Relaxed surfaces of CaZrP2 (R-3m)

Miller indices refer to the conventional cell with roughly a = 3.9 Å, c = 19.7 Å. A slab's termination, or an adsorbate's site, needn't be the most stable one. Unless it was free, the lattice is the bulk crystal's, which may come from another functional.

A (10-14) slab (4 Ca, 8 P and 4 Zr atoms), relaxed in RPBE:
16
Lattice="3.8838 0 0 0 8.043 0 0 0 23.5953" pbc="T T F"
P 0 4.605 7.435
Ca 1.942 2.398 7.562
P 0 0.203 7.679
Zr 1.942 6.379 7.848
Zr 0 0.314 10.384
Ca 0 4.273 10.362
P 1.942 6.451 10.377
P 1.942 2.136 10.492
P 0 0.281 13.104
Zr 1.942 2.102 13.211
P 0 4.009 13.218
Ca 1.942 6.186 13.234
Zr 0 4.081 15.748
P 1.942 2.214 15.916
Ca 0 0.018 16.033
P 1.942 5.854 16.161

A (10-14) slab with F added as an adsorbate (8 Ca, 1 F, 16 P and 8 Zr atoms), relaxed in RPBE with the first 16 atoms held:
33
Lattice="7.7676 0 0 0 8.043 0 0 0 23.5953" pbc="T T F"
P 0 4.605 6.185
P 3.884 4.605 6.185
Ca 1.942 2.398 6.312
Ca 5.826 2.398 6.312
P 0 0.203 6.429
P 3.884 0.203 6.429
Zr 1.942 6.379 6.598
Zr 5.826 6.379 6.598
Zr 0 0.314 9.134
Zr 3.884 0.314 9.134
Ca 0 4.273 9.112
Ca 3.884 4.273 9.112
P 1.942 6.451 9.127
P 5.826 6.451 9.127
P 1.942 2.136 9.242
P 5.826 2.136 9.242
P 3.884 0.286 11.818
P 0 0.287 11.86
Zr 1.907 2.15 11.968
Zr 5.861 2.15 11.969
P 0 3.992 12.012
P 3.884 4.012 11.973
Ca 1.928 6.173 12
Ca 5.84 6.173 12
Zr 3.884 4.083 14.52
P 1.991 2.193 14.638
P 5.778 2.193 14.639
Ca 0 0.028 14.823
Ca 3.884 0.022 14.761
Zr 0.001 4.061 14.912
P 1.977 5.879 14.893
P 5.791 5.878 14.894
F 0.002 3.768 16.832

A (10-14) slab with F added as an adsorbate (8 Ca, 1 F, 16 P and 8 Zr atoms), relaxed in RPBE with the first 16 atoms held:
33
Lattice="7.7676 0 0 0 8.043 0 0 0 23.5953" pbc="T T F"
P 0 4.605 6.185
P 3.884 4.605 6.185
Ca 1.942 2.398 6.312
Ca 5.826 2.398 6.312
P 0 0.203 6.429
P 3.884 0.203 6.429
Zr 1.942 6.379 6.598
Zr 5.826 6.379 6.598
Zr 0 0.314 9.134
Zr 3.884 0.314 9.134
Ca 0 4.273 9.112
Ca 3.884 4.273 9.112
P 1.942 6.451 9.127
P 5.826 6.451 9.127
P 1.942 2.136 9.242
P 5.826 2.136 9.242
P 0.004 0.286 11.866
P 3.88 0.286 11.866
Zr 1.942 2.095 11.944
Zr 5.826 2.084 11.963
P 3.905 4.012 11.953
P 7.747 4.012 11.953
Ca 1.942 6.194 11.976
Ca 5.826 6.22 12.043
Zr 3.918 4.053 14.492
Zr 7.733 4.053 14.492
P 1.942 2.311 14.551
P 5.826 2.161 14.669
P 1.942 5.715 14.783
P 5.826 5.846 14.973
Ca 0.178 0 15.189
Ca 3.706 0 15.189
F 1.942 0.117 16.563

A (10-14) slab (8 Ca, 16 P and 8 Zr atoms), relaxed in RPBE with the first 16 atoms held:
32
Lattice="7.7676 0 0 0 8.043 0 0 0 23.5953" pbc="T T F"
P 0 4.605 6.185
P 3.884 4.605 6.185
Ca 1.942 2.398 6.312
Ca 5.826 2.398 6.312
P 0 0.203 6.429
P 3.884 0.203 6.429
Zr 1.942 6.379 6.598
Zr 5.826 6.379 6.598
Zr 0 0.314 9.134
Zr 3.884 0.314 9.134
Ca 0 4.273 9.112
Ca 3.884 4.273 9.112
P 1.942 6.451 9.127
P 5.826 6.451 9.127
P 1.942 2.136 9.242
P 5.826 2.136 9.242
P 0 0.274 11.854
P 3.884 0.275 11.851
Zr 1.942 2.096 11.957
Zr 5.825 2.097 11.958
P 0 4.004 11.969
P 3.884 4.003 11.966
Ca 1.942 6.179 11.981
Ca 5.826 6.179 11.981
Zr 0.001 4.071 14.495
Zr 3.884 4.072 14.494
P 1.942 2.203 14.66
P 5.827 2.203 14.661
Ca 0 0.008 14.781
Ca 3.884 0.008 14.777
P 1.943 5.844 14.905
P 5.826 5.843 14.905
